Relaxed crystal structures

HgZn4Te5 (I-4), relaxed in r2SCAN+rVV10:
{"group": "I-4", "cell": {"a": 9.74, "c": 6.173}, "sites": [["Hg", "2a", 0, 0, 0], ["Zn", "8g", 0.1962, 0.4005, 0.0002], ["Te", "8g", 0.106, 0.2093, 0.2661], ["Te", "2d", 0, 0.5, 0.75]]}

HgZn4Te5 (Imm2), relaxed in r2SCAN+rVV10:
{"group": "Imm2", "cell": {"a": 4.354, "b": 21.805, "c": 6.173}, "sites": [["Hg", "2a", 0, 0, 0], ["Zn", "4d", 0, 0.2028, 0.9964], ["Zn", "4d", 0, 0.3967, 0.9952], ["Te", "4d", 0, 0.1066, 0.2545], ["Te", "4d", 0, 0.3, 0.2524], ["Te", "2b", 0, 0.5, 0.2136]]}

Cd3ZnTe4 (C2), relaxed in r2SCAN+rVV10:
{"group": "C2", "cell": {"a": 14.314, "b": 6.42, "c": 12.791, "beta": 116.6}, "sites": [["Zn", "4c", 0.1226, 0, 0.1831], ["Cd", "4c", 0.8778, 0.5003, 0.0622], ["Cd", "4c", 0.3727, 0.4998, 0.3081], ["Cd", "4c", 0.1283, 0.5002, 0.4375], ["Te", "2a", 0, 0.2278, 0], ["Te", "4c", 0.2438, 0.7661, 0.1253], ["Te", "4c", 0.0072, 0.7624, 0.2477], ["Te", "4c", 0.2436, 0.2352, 0.3628], ["Te", "2b", 0, 0.2494, 0.5]]}
